Relaxed structures from a DFT study of an O vacancy near the interface of HfO2/SiO2 on Si(110)

They can include metastable forms and reference structures, such as a clean host or a free molecule. Learned potentials proposed many of the starting structures, and made any amorphous part.

A periodic cell (H4Hf34O129Si122, charge +2), relaxed in r2SCAN:
289
Lattice="10.8885 0 0 0 11.549 0 -0.6497 0.8591 35.8661" pbc="T T T"
Si 2.383 5.843 0.136
Si 8.006 5.992 0.241
Si 6.68 7.967 0.232
Si 2.535 9.861 0.216
Si 6.735 3.958 0.324
Si 1.156 7.911 0.293
Si 7.878 10.026 0.314
Si 2.564 2.132 0.432
Si 1.206 0.22 0.537
Si 6.466 0.375 0.502
Si 8.083 2.04 0.492
Si 1.072 3.938 0.505
Si 3.897 5.961 2.06
Si 5.284 7.898 2.16
Si 3.857 9.801 2.205
Si 9.303 9.85 2.249
Si 5.336 4.063 2.256
Si 9.311 5.98 2.25
Si 10.71 7.907 2.266
Si 5.156 0.2 2.386
Si 10.75 0.159 2.435
Si 9.412 2.096 2.4
Si 3.902 2.185 2.35
Si 10.68 4.046 2.426
Si 2.574 5.98 4.096
Si 6.588 7.898 4.141
Si 6.609 0.191 4.232
Si 7.966 2.112 4.242
Si 2.525 2.15 4.25
Si 6.633 4.074 4.214
Si 7.988 5.988 4.191
Si 1.162 7.892 4.198
Si 2.546 9.786 4.183
Si 7.971 9.804 4.192
Si 1.22 0.189 4.295
Si 1.184 4.092 4.294
Si 5.258 0.196 6.147
Si 5.267 4.057 6.128
Si 3.886 5.982 6.084
Si 9.332 5.994 6.128
Si 5.26 7.884 6.084
Si 10.716 7.892 6.14
Si 3.905 9.822 6.12
Si 9.329 9.816 6.133
Si 10.698 0.189 6.151
Si 3.903 2.143 6.154
Si 9.339 2.135 6.172
Si 10.703 4.063 6.211
Si 1.19 0.207 8.03
Si 7.973 5.976 8.042
Si 6.583 7.895 8.021
Si 6.604 0.21 8.075
Si 2.545 2.132 8.073
Si 7.981 2.126 8.105
Si 1.175 4.064 8.146
Si 6.609 4.059 8.061
Si 2.554 5.966 8.061
Si 1.197 7.914 8.056
Si 2.559 9.823 8.063
Si 7.954 9.805 8.059
Si 9.385 6.011 9.92
Si 5.223 7.886 9.946
Si 10.667 11.721 9.873
Si 3.861 2.148 10.032
Si 9.367 2.138 10.032
Si 5.282 4.032 10.008
Si 3.879 5.945 10.032
Si -0.155 7.918 9.975
Si 3.879 9.838 10.034
Si 9.314 9.823 9.984
Si 5.245 11.755 9.992
Si -0.179 4.066 10.096
Si 6.824 4.049 11.808
Si 8.072 6.011 11.821
Si 6.669 7.899 11.776
Si 1.078 11.736 11.763
Si 2.333 2.161 11.851
Si 1.206 7.881 11.895
Si 6.634 11.789 11.885
Si 8.086 2.064 12.007
Si 2.514 5.93 11.997
Si 2.503 9.838 11.979
Si 8.016 9.829 11.962
Si 0.987 4.079 12.172
Si 5.343 4.09 13.534
Si 5.127 0.436 13.647
Si 3.782 2.351 13.613
Si 5.369 7.996 13.689
Si -0.147 11.724 13.729
Si 4.015 6.023 13.817
Si 9.245 6.016 13.835
Si -0.089 7.787 13.824
Si 4.059 9.929 13.78
Si 9.464 9.698 13.877
Si 9.184 1.907 14.148
Si 10.406 4.005 14.213
O 1.224 11.89 14.67
H 5.779 0.763 14.921
H 8.243 6.219 14.918
O 6.357 8.336 14.937
O 3.252 2.792 15.133
O 5.596 3.978 15.191
O 0.829 7.829 15.204
O 3.463 5.473 15.287
O 8.745 9.308 15.306
O 8.193 1.462 15.394
O 3.84 9.658 15.385
O 0.19 4.279 15.697
Si 4.074 4.038 15.868
Si 7.258 9.207 15.966
O 6.832 10.771 16.098
Si 1.249 11.567 16.254
O 0.419 10.183 16.376
Si 0.893 8.648 16.603
Si 7.597 0.563 16.651
Si 3.432 9.912 16.923
O 2.71 11.367 16.897
O 0.514 1.198 17.006
O 2.387 8.7 17.22
Si -0.204 4.562 17.253
O 4.047 3.931 17.442
O 9.332 5.435 17.389
O 7.152 8.434 17.352
O 6.51 1.397 17.529
O 8.798 11.643 17.62
O -0.1 8.052 17.688
O 1.027 5.305 17.998
O 10.387 3.192 18.051
O 4.536 9.931 18.092
Si 0.48 1.976 18.408
Si 8.452 5.809 18.72
O 1.941 2.353 19.004
Si 6.505 1.817 19.114
O 8.989 7.368 19.242
Hf 6.916 7.976 19.245
O 7.268 3.209 19.295
Si 10.482 8.022 19.264
Hf 3.658 3.724 19.38
Hf 9.158 11.171 19.504
O -0.092 1.038 19.635
Si 1.253 5.577 19.605
O 4.804 7.91 19.658
Si 4.259 9.486 19.658
O 5 2.049 19.759
O 2.844 5.585 19.83
O 7.75 9.673 19.84
O 7.293 0.656 19.974
O 0.633 7.034 19.996
O 10.411 9.48 19.975
O 8.967 5.019 20.103
O 2.768 9.818 20.127
O 0.573 4.396 20.465
O 5.056 4.793 20.468
O 5.285 10.135 20.719
Hf 7.025 4.523 20.772
O 6.734 6.695 20.96
Hf 1.621 1.473 21.083
O 3.006 2.971 21.152
Hf 4.497 6.642 21.408
O 9.054 11.312 21.533
Hf 6.939 10.797 21.614
O 3.189 12.037 21.79
Hf 10.101 4.687 21.919
Hf 4.593 2.099 22.005
O 3.1 7.968 22.004
O 0.737 11.208 21.99
O 6.404 3.041 22.066
O 9.578 7.436 22.105
Hf 2.505 10 22.143
Hf 10.017 9.436 22.229
O 7.806 9.201 22.532
O 8.08 5.027 22.573
O 5.668 12.005 22.634
O 9.457 2.881 22.662
O 1.028 2.168 22.831
O 3.424 5.572 22.784
Hf 7.759 7.126 22.81
O 0.965 8.791 22.949
O 0.549 5.546 22.986
O 5.63 7.404 23.065
Hf 10.149 0.888 23.233
Hf 1.796 6.983 23.449
O 3.766 2.891 23.731
O 3.813 10.018 23.747
Hf 7.601 2.919 23.759
O 8.249 0.986 23.892
O 9.783 10.484 23.883
O 5.992 4.686 24.444
Hf 4.026 4.839 24.534
Hf 4.909 8.487 24.607
O 6.327 10.119 24.615
Hf 5 11.671 24.59
Hf 1.921 2.293 24.749
O 6.065 1.881 24.793
O 8.341 6.787 24.755
O 3.356 7.123 24.818
O 0.199 1.139 25.011
O 3.153 0.765 25.258
O 2.088 4.278 25.27
O 0.693 6.817 25.356
Hf 8.304 10.539 25.427
O 7.981 3.53 25.65
Hf 7.167 5.458 26.008
O 5.873 7.085 25.987
O 9.788 9.261 26.032
Hf 9.816 7.371 26.122
O 8.873 12.042 26.499
O 3.895 5.422 26.644
O 4.536 9.245 26.585
O 5.308 11.811 26.643
Hf 6.465 2.352 26.739
Hf 1.75 5.68 26.801
O 1.609 2.044 26.882
O 7.398 9.792 27.071
Hf -0.096 12.063 27.051
O 4.413 2.567 27.171
O 8.595 6.153 27.323
Hf 3.271 0.794 27.406
O 6.238 4.292 27.39
O 1.752 10.842 27.376
Hf 4.466 7.344 27.45
O 0.145 4.659 27.562
O 2.458 7.558 27.594
Hf 5.756 10.198 27.915
O -0.104 7.404 27.985
Hf 1.129 9.047 28.251
Hf 4.402 4.183 28.401
O -0.413 1.743 28.498
O 6.809 1.691 28.539
O 2.463 4.563 28.472
O -0.495 10.451 28.474
Hf 1.048 3.044 28.689
O 5.355 8.505 28.941
Hf 9.78 5.672 28.964
O 4.904 6.061 29.022
O 4.315 11.434 29.012
O 2.648 1.834 29.255
O 8.03 11.31 29.629
O 8.258 4.63 29.727
Si 9.487 10.631 29.812
Si 7.311 1.175 29.97
O 0.199 4.332 30.13
O 1.738 8.982 30.071
O 4.693 3.292 30.297
O 9.147 9.161 30.291
Hf 4.115 1.137 30.575
O 8.353 2.196 30.642
O 9.76 6.741 30.644
Hf 5.351 7.215 30.627
O 6.039 0.919 30.93
O -0.494 11.444 30.875
Si 8.174 3.75 31.07
O 7.219 7.494 31.058
Si 8.776 7.886 31.179
O 3.99 8.398 31.384
Si 2.396 8.489 31.478
O 0.421 2.296 31.64
Si 0.049 3.883 31.694
Si 5.192 4.047 31.689
O 4.81 5.589 31.709
O 6.787 3.905 31.885
O 1.791 7.036 31.882
Si -0.235 0.878 32.107
O 9.392 4.085 32.117
O 3.274 11.778 32.112
O 1.1 4.644 32.666
O 9.006 8.346 32.724
O 1.984 9.494 32.673
O 4.418 3.095 32.792
O 9.265 1.101 32.913
Si 1.29 6.188 33.144
Si 2.263 11.021 33.111
O 0.833 11.769 33.12
O -0.164 6.631 33.682
Si 9.577 7.684 34.049
Si 4.331 3.052 34.407
O 2.28 6.4 34.45
Si 8.932 1.149 34.471
O 2.745 10.948 34.687
O 8.111 2.49 34.898
O 2.787 3.064 34.901
O 5.086 4.398 34.943
O 8.412 6.888 34.856
H 5.116 8.792 34.917
O 8.143 11.331 34.881
O 5.003 1.685 34.992
O 10.222 8.838 34.997
O -0.557 1.252 35.241
H -0.541 4.602 35.253

A periodic cell (H4Hf34O129Si122, charge +2), relaxed in r2SCAN:
289
Lattice="10.8885 0 0 0 11.549 0 -0.6497 0.8591 35.8661" pbc="T T T"
Si 2.375 5.835 0.162
Si 7.989 5.972 0.234
Si 6.675 7.943 0.236
Si 6.731 3.93 0.302
Si 1.154 7.887 0.313
Si 2.519 9.837 0.25
Si 7.876 10 0.309
Si 2.556 2.107 0.435
Si 1.203 0.198 0.545
Si 6.472 0.338 0.5
Si 8.07 2.018 0.488
Si 1.081 3.916 0.504
Si 3.899 5.936 2.065
Si 5.324 4.039 2.235
Si 9.302 5.948 2.238
Si 5.276 7.879 2.166
Si 3.861 9.772 2.216
Si 9.295 9.823 2.245
Si 3.901 2.152 2.345
Si 10.687 7.886 2.267
Si 10.73 0.142 2.431
Si 5.152 0.179 2.379
Si 9.402 2.07 2.391
Si 10.663 4.026 2.412
Si 2.556 5.957 4.094
Si 6.586 7.863 4.146
Si 6.605 0.158 4.226
Si 2.51 2.129 4.242
Si 7.95 2.09 4.232
Si 6.625 4.042 4.196
Si 7.974 5.965 4.181
Si 1.154 7.861 4.194
Si 2.532 9.764 4.185
Si 7.958 9.78 4.189
Si 1.213 0.157 4.286
Si 1.173 4.059 4.278
Si 5.241 0.17 6.135
Si 10.685 0.164 6.144
Si 3.896 2.108 6.139
Si 5.248 4.034 6.108
Si 3.878 5.95 6.075
Si 9.322 5.959 6.118
Si 5.245 7.861 6.084
Si 10.702 7.864 6.137
Si 3.899 9.783 6.114
Si 9.323 9.782 6.125
Si 9.331 2.1 6.152
Si 10.684 4.038 6.192
Si 6.599 4.023 8.037
Si 2.537 5.936 8.045
Si 7.952 5.955 8.029
Si 6.573 7.86 8.023
Si 7.938 9.78 8.049
Si 1.187 11.712 8.019
Si 2.531 2.103 8.06
Si 7.96 2.1 8.078
Si 1.168 4.023 8.115
Si 1.187 7.875 8.056
Si 2.543 9.793 8.052
Si 6.593 11.723 8.057
Si 9.371 5.974 9.904
Si 5.2 7.857 9.946
Si 10.661 11.696 9.865
Si 3.851 2.107 10.013
Si 9.364 2.088 9.985
Si 5.267 4 9.982
Si 10.68 4.041 10.047
Si 3.874 5.902 10.008
Si -0.176 7.891 9.973
Si 3.867 9.799 10.02
Si 9.31 9.786 9.966
Si 5.222 11.725 9.973
Si 6.82 4 11.782
Si 8.034 5.991 11.794
Si 6.625 7.858 11.8
Si 1.08 11.694 11.759
Si 8.054 2.022 11.94
Si 2.346 2.12 11.867
Si 1.21 7.843 11.887
Si 7.957 9.796 11.913
Si 6.601 11.738 11.867
Si 2.508 5.915 11.967
Si 2.486 9.813 11.966
Si 1.014 4.031 12.087
Si 5.342 4.065 13.502
Si 3.817 2.29 13.621
Si 5.114 0.366 13.659
Si 5.312 7.982 13.716
Si -0.199 11.63 13.697
Si 4.027 5.97 13.776
Si 9.257 5.989 13.786
Si -0.109 7.796 13.797
Si 9.389 9.633 13.802
Si 3.999 9.882 13.792
Si 9.187 1.854 14.044
Si 10.381 3.955 14.037
O 1.127 11.693 14.737
H 5.828 0.569 14.928
H 8.305 6.145 14.927
O 6.252 8.293 15.043
O 3.277 2.744 15.164
O 5.63 3.948 15.182
O 8.192 1.458 15.35
O 3.459 5.444 15.279
O 0.711 7.969 15.258
O 8.713 9.217 15.276
O 3.653 9.693 15.413
O 0.157 4.21 15.626
Si 4.104 4.019 15.809
Si 7.258 9.119 15.977
O 6.916 10.693 16.241
Si 1.133 11.559 16.323
Si 7.646 0.549 16.587
Si 0.736 8.688 16.695
O 0.231 10.254 16.711
O 0.507 1.361 16.951
Si 3.31 9.912 16.954
O 2.569 11.368 17.031
Si -0.259 4.631 17.071
O 2.238 8.732 17.322
O 4.119 3.96 17.412
O 9.085 5.077 17.437
O 7.21 8.329 17.392
O 6.524 1.37 17.482
O 8.875 11.841 17.618
O -0.252 7.932 17.715
O 0.858 5.287 17.988
O 4.484 9.948 18.068
O 10.228 3.19 18.152
Si 0.549 2.005 18.394
Si 8.846 4.047 18.673
O 1.946 2.55 18.931
O 7.374 3.383 18.884
Si 6.586 1.85 19.006
Hf 3.72 3.817 19.304
Si 10.329 7.919 19.297
Hf 7.088 8.206 19.305
Hf 9.34 11.169 19.402
O 8.847 7.354 19.48
O 0.045 1.079 19.631
Si 1.182 5.537 19.602
O 5.191 2.248 19.73
O 2.775 5.579 19.734
Si 4.401 9.728 19.691
O 7.794 9.959 19.677
O 4.963 8.159 19.86
O 7.537 0.988 20
O 0.519 6.948 20.032
O 10.44 9.424 19.969
O 8.96 4.651 20.15
O 2.916 9.985 20.243
O 5.104 4.949 20.355
O 0.537 4.346 20.496
O 5.478 10.555 20.557
Hf 7.01 4.654 20.886
O 6.794 6.69 20.943
Hf 1.662 1.562 21.103
O 3.081 3.005 21.087
Hf 4.548 6.773 21.427
O 9.246 11.356 21.421
Hf 7.124 11.115 21.651
O 3.194 0.586 21.88
Hf 10.174 4.731 22.045
O 3.108 8.033 22.022
O 0.776 11.265 22.047
Hf 4.596 2.152 22.055
O 6.403 3.166 22.069
Hf 10.098 9.491 22.216
Hf 2.551 10.083 22.214
O 9.686 7.486 22.261
O 7.824 9.276 22.29
O 8.111 5.139 22.564
O 5.627 12.064 22.678
O 1.038 2.239 22.813
O 3.511 5.629 22.776
Hf 7.806 7.253 22.803
O 9.544 3.033 22.922
O 0.692 5.547 22.999
O 1.016 8.877 23.026
O 5.681 7.481 23.051
Hf 10.143 0.918 23.207
O 8.101 1.028 23.319
Hf 1.853 7.054 23.469
O 3.801 2.937 23.741
Hf 7.588 2.97 23.78
O 3.879 10.041 23.79
O 9.68 10.539 23.856
O 6.018 4.679 24.439
Hf 4.046 4.892 24.555
O 6.418 10.095 24.631
Hf 5.059 11.667 24.635
Hf 4.97 8.507 24.66
O 6.169 1.853 24.824
Hf 1.948 2.301 24.776
O 8.318 6.884 24.757
O 3.404 7.156 24.811
O 0.222 1.145 24.973
O 3.215 0.797 25.263
O 2.126 4.279 25.284
O 0.732 6.791 25.346
Hf 8.335 10.375 25.549
O 8.005 3.545 25.665
Hf 7.176 5.47 26.031
O 5.874 7.085 26.005
O 9.912 9.224 26.044
Hf 9.868 7.322 26.121
O 8.881 12.036 26.33
O 4.589 9.275 26.608
O 3.9 5.447 26.659
O 5.367 11.81 26.678
Hf 6.481 2.363 26.779
Hf 1.756 5.668 26.844
O 1.619 2.032 26.879
Hf -0.075 12.069 27.019
O 4.438 2.57 27.198
O 7.448 9.718 27.19
O 8.626 6.128 27.298
Hf 3.291 0.795 27.445
O 6.245 4.315 27.396
O 1.752 10.857 27.371
Hf 4.463 7.369 27.487
O 0.158 4.635 27.563
O 2.462 7.576 27.585
O -0.073 7.361 27.972
Hf 5.782 10.213 28.004
Hf 1.103 9.052 28.253
O -0.446 1.761 28.427
Hf 4.415 4.196 28.436
O 10.365 10.479 28.438
O 6.859 1.694 28.549
O 2.469 4.529 28.479
Hf 1.034 3.027 28.732
Hf 9.775 5.644 28.996
O 4.897 6.078 29.04
O 5.333 8.523 28.97
O 4.33 11.446 29.034
O 2.637 1.807 29.261
O 7.997 11.28 29.629
O 8.252 4.595 29.72
Si 9.478 10.629 29.805
Si 7.317 1.164 29.996
O 0.198 4.342 30.127
O 1.717 8.966 30.052
O 4.691 3.299 30.298
O 9.183 9.141 30.25
Hf 4.106 1.152 30.64
O 8.367 2.179 30.649
O 9.731 6.736 30.627
Hf 5.336 7.205 30.683
O -0.51 11.465 30.84
O 6.033 0.917 30.932
O 7.212 7.527 31.03
Si 8.174 3.732 31.084
Si 8.774 7.901 31.187
O 3.962 8.399 31.369
Si 2.364 8.473 31.483
O 0.406 2.294 31.57
Si 0.055 3.883 31.706
Si 5.185 4.024 31.724
O 4.812 5.572 31.725
O 6.784 3.887 31.878
O 1.777 7.014 31.862
Si -0.246 0.881 32.102
O 9.395 4.088 32.108
O 3.285 11.732 32.114
O 1.944 9.49 32.649
O 1.116 4.635 32.65
O 9.008 8.363 32.712
O 4.403 3.032 32.769
O 9.264 1.097 32.904
Si 2.255 11 33.136
O 0.85 11.783 33.071
Si 1.273 6.187 33.156
O -0.209 6.609 33.605
Si 9.566 7.676 34.053
Si 4.325 3.005 34.417
O 2.254 6.416 34.44
Si 8.938 1.121 34.485
O 2.722 10.915 34.689
O 8.386 6.887 34.822
O 8.117 2.464 34.889
O 2.779 3.027 34.882
O 5.094 4.363 34.886
H 5.114 8.78 34.916
O 8.153 11.297 34.864
O 5.006 1.639 34.967
O 10.248 8.817 34.972
O -0.527 1.219 35.201
H -0.515 4.611 35.229

A periodic cell (H4Hf34O129Si122, charge +1, net moment 1 μB), relaxed in r2SCAN:
289
Lattice="10.8885 0 0 0 11.549 0 -0.6497 0.8591 35.8661" pbc="T T T"
Si 2.378 5.842 0.167
Si 7.997 5.98 0.231
Si 6.675 7.947 0.23
Si 2.527 9.85 0.247
Si 6.733 3.941 0.31
Si 1.161 7.898 0.316
Si 7.869 10.008 0.307
Si 2.556 2.115 0.425
Si 1.204 0.206 0.546
Si 6.466 0.347 0.5
Si 8.066 2.025 0.492
Si 1.079 3.924 0.499
Si 3.895 5.94 2.069
Si 5.322 4.045 2.238
Si 9.303 5.953 2.237
Si 5.274 7.883 2.16
Si 3.858 9.776 2.216
Si 9.293 9.827 2.24
Si 3.896 2.158 2.339
Si 10.688 7.892 2.266
Si 10.73 0.145 2.431
Si 5.146 0.184 2.377
Si 9.402 2.073 2.39
Si 10.661 4.029 2.408
Si 2.55 5.958 4.092
Si 6.581 7.864 4.138
Si 6.6 0.16 4.22
Si 2.503 2.131 4.233
Si 7.946 2.092 4.229
Si 6.621 4.044 4.196
Si 7.97 5.966 4.176
Si 1.148 7.863 4.192
Si 2.527 9.765 4.182
Si 7.953 9.781 4.181
Si 1.208 0.158 4.285
Si 1.166 4.06 4.275
Si 5.234 0.168 6.127
Si 10.676 0.162 6.138
Si 3.888 2.106 6.128
Si 9.323 2.098 6.149
Si 5.241 4.032 6.103
Si 3.869 5.948 6.07
Si 9.314 5.957 6.112
Si 5.237 7.859 6.073
Si 10.693 7.863 6.13
Si 3.892 9.781 6.109
Si 9.313 9.78 6.117
Si 10.675 4.037 6.187
Si 2.52 2.099 8.044
Si 6.589 4.017 8.031
Si 2.525 5.931 8.037
Si 7.941 5.949 8.019
Si 1.176 7.87 8.045
Si 6.561 7.854 8.01
Si 2.532 9.788 8.043
Si 7.925 9.774 8.037
Si 1.175 11.708 8.011
Si 6.582 11.718 8.049
Si 7.949 2.095 8.072
Si 1.156 4.018 8.111
Si 9.357 5.964 9.893
Si 5.186 7.85 9.929
Si 10.644 11.687 9.852
Si 3.836 2.1 9.995
Si 9.349 2.08 9.981
Si 5.253 3.992 9.972
Si 10.667 4.032 10.043
Si 3.861 5.893 9.998
Si 10.697 7.882 9.956
Si 3.853 9.792 10.009
Si 9.294 9.778 9.952
Si 5.207 11.718 9.961
Si 1.06 11.682 11.744
Si 2.321 2.11 11.835
Si 6.799 3.991 11.773
Si 8.016 5.979 11.78
Si 6.614 7.85 11.777
Si 8.033 2.014 11.934
Si 1.199 7.828 11.86
Si 7.948 9.79 11.902
Si 6.586 11.728 11.852
Si 2.489 5.896 11.952
Si 2.469 9.802 11.95
Si 0.986 4.017 12.09
Si 5.313 4.044 13.488
Si 5.094 0.354 13.637
Si 3.788 2.27 13.585
Si 5.295 7.958 13.687
Si -0.21 11.651 13.688
Si 4.002 5.95 13.762
Si 9.238 5.981 13.77
Si -0.121 7.781 13.763
Si 9.395 9.632 13.784
Si 3.99 9.865 13.769
Si 9.143 1.84 14.049
Si 10.343 3.94 14.053
O 1.124 11.797 14.705
H 5.796 0.568 14.909
H 8.287 6.153 14.91
O 6.255 8.254 14.992
O 3.226 2.724 15.111
O 5.583 3.913 15.164
O 0.711 7.939 15.209
O 8.713 9.183 15.237
O 8.16 1.422 15.349
O 3.426 5.418 15.254
O 3.649 9.68 15.384
O 0.088 4.188 15.635
Si 4.052 3.984 15.792
Si 7.257 9.074 15.942
O 6.896 10.646 16.173
Si 1.133 11.59 16.291
Si 7.6 0.498 16.581
Si 0.718 8.699 16.631
O 0.238 10.263 16.573
Si 3.291 9.903 16.924
O 0.478 1.348 16.976
O 2.571 11.371 16.987
Si 10.573 4.618 17.091
O 7.215 8.277 17.339
O 2.211 8.731 17.272
O 4.038 3.89 17.383
O 6.438 1.269 17.459
O 9.037 5.067 17.459
O 8.822 11.783 17.62
O -0.29 7.998 17.657
O 0.819 5.334 17.935
O 4.45 9.894 18.047
O 10.213 3.206 18.172
Si 0.499 1.996 18.424
Si 8.787 4.041 18.706
O 7.394 3.256 18.764
Si 6.553 1.813 18.969
O 1.906 2.498 18.975
Si 10.331 7.97 19.249
Hf 3.694 3.806 19.301
Hf 7.087 8.116 19.265
O 8.88 7.343 19.418
Si 1.159 5.593 19.547
Hf 9.245 11.208 19.456
Si 4.317 9.56 19.65
O -0.031 1.076 19.652
O 5.18 2.231 19.726
O 2.745 5.55 19.677
O 7.726 9.891 19.703
O 4.935 8.025 19.772
O 10.382 9.475 19.937
O 7.447 0.891 19.966
O 0.581 7.05 19.951
O 8.853 4.638 20.184
O 5.109 4.957 20.217
O 2.835 9.848 20.195
O 0.473 4.43 20.435
O 5.344 10.388 20.59
O 6.861 6.752 20.907
Hf 6.895 4.666 21.03
Hf 1.672 1.511 21.111
O 3.087 2.983 21.089
Hf 4.653 6.7 21.472
O 9.117 11.38 21.489
Hf 6.999 10.923 21.563
O 3.235 0.536 21.832
Hf 4.615 2.125 22.041
Hf 10.143 4.684 22.025
O 0.781 11.246 21.997
O 6.433 3.067 22.134
O 3.206 8.025 22.109
O 9.674 7.489 22.215
Hf 10.086 9.476 22.195
Hf 2.572 10.02 22.189
O 7.828 9.253 22.348
O 8.168 5.118 22.656
O 5.726 12.048 22.669
O 1.075 2.214 22.831
O 9.509 2.911 22.777
O 3.464 5.608 22.783
Hf 7.817 7.208 22.828
O 0.641 5.53 23.005
O 1.025 8.833 22.952
O 5.734 7.543 23.086
Hf 10.19 0.897 23.257
Hf 1.862 7.016 23.455
O 3.811 2.918 23.728
O 3.877 10.082 23.8
O 8.288 0.996 23.91
Hf 7.639 2.925 23.851
O 9.775 10.484 23.857
O 6.037 4.687 24.512
Hf 4.071 4.892 24.542
Hf 4.956 8.533 24.65
O 6.407 10.133 24.642
Hf 5.076 11.69 24.639
O 6.121 1.907 24.847
Hf 1.979 2.309 24.788
O 8.355 6.891 24.788
O 3.413 7.141 24.826
O 0.27 1.127 25.011
O 3.23 0.808 25.291
O 2.152 4.295 25.288
O 0.738 6.835 25.356
Hf 8.364 10.549 25.48
O 8.038 3.562 25.706
Hf 7.204 5.508 26.046
O 5.904 7.117 26.019
Hf 9.874 7.412 26.135
O 9.89 9.312 26.06
O 8.933 12.072 26.513
O 4.596 9.292 26.622
O 3.932 5.461 26.666
O 5.375 11.839 26.688
Hf 6.495 2.4 26.799
Hf 1.789 5.705 26.826
O 1.652 2.064 26.9
O 7.456 9.799 27.109
Hf -0.038 12.08 27.082
O 4.455 2.603 27.206
O 8.653 6.185 27.327
O 6.28 4.344 27.431
O 1.803 10.872 27.405
Hf 3.326 0.82 27.457
Hf 4.502 7.386 27.489
O 0.19 4.671 27.573
O 2.497 7.594 27.597
O -0.047 7.414 27.986
Hf 5.822 10.23 27.978
Hf 1.16 9.073 28.273
Hf 4.437 4.224 28.438
O -0.371 1.767 28.513
O 2.497 4.59 28.494
O -0.462 10.479 28.493
O 6.846 1.73 28.579
Hf 1.083 3.068 28.729
Hf 9.816 5.684 28.988
O 5.396 8.538 28.976
O 4.367 11.47 29.05
O 4.919 6.101 29.055
O 2.684 1.851 29.28
O 8.043 11.33 29.629
O 8.293 4.642 29.735
Si 9.505 10.648 29.828
Si 7.342 1.198 30.009
O 0.228 4.356 30.144
O 1.767 8.984 30.08
O 4.729 3.321 30.307
O 9.147 9.174 30.276
Hf 4.146 1.171 30.64
O 9.788 6.773 30.635
O 8.391 2.218 30.66
Hf 5.369 7.23 30.681
O -0.482 11.461 30.885
O 6.072 0.939 30.966
Si 8.203 3.772 31.09
O 7.247 7.495 31.061
Si 8.799 7.908 31.194
O 4.008 8.426 31.402
Si 2.411 8.497 31.505
O 0.427 2.311 31.626
Si 0.078 3.901 31.716
Si 5.213 4.055 31.723
O 4.83 5.599 31.736
O 6.812 3.926 31.892
O 1.819 7.038 31.889
Si -0.225 0.895 32.128
O 9.42 4.118 32.126
O 3.301 11.771 32.13
O 1.138 4.655 32.667
O 9.029 8.373 32.725
O 1.98 9.512 32.672
O 4.429 3.064 32.775
O 9.272 1.106 32.916
Si 2.279 11.028 33.146
O 0.863 11.797 33.114
Si 1.303 6.203 33.165
O -0.174 6.632 33.633
Si 9.583 7.687 34.059
Si 4.331 3.025 34.413
Si 8.93 1.132 34.486
O 2.279 6.422 34.461
O 2.749 10.937 34.705
O 8.405 6.889 34.831
O 8.105 2.473 34.892
O 2.783 3.037 34.878
O 5.089 4.381 34.906
H 5.115 8.781 34.911
O 8.142 11.307 34.863
O 5.007 1.657 34.971
O 10.245 8.833 34.99
O -0.548 1.23 35.226
H -0.519 4.619 35.227
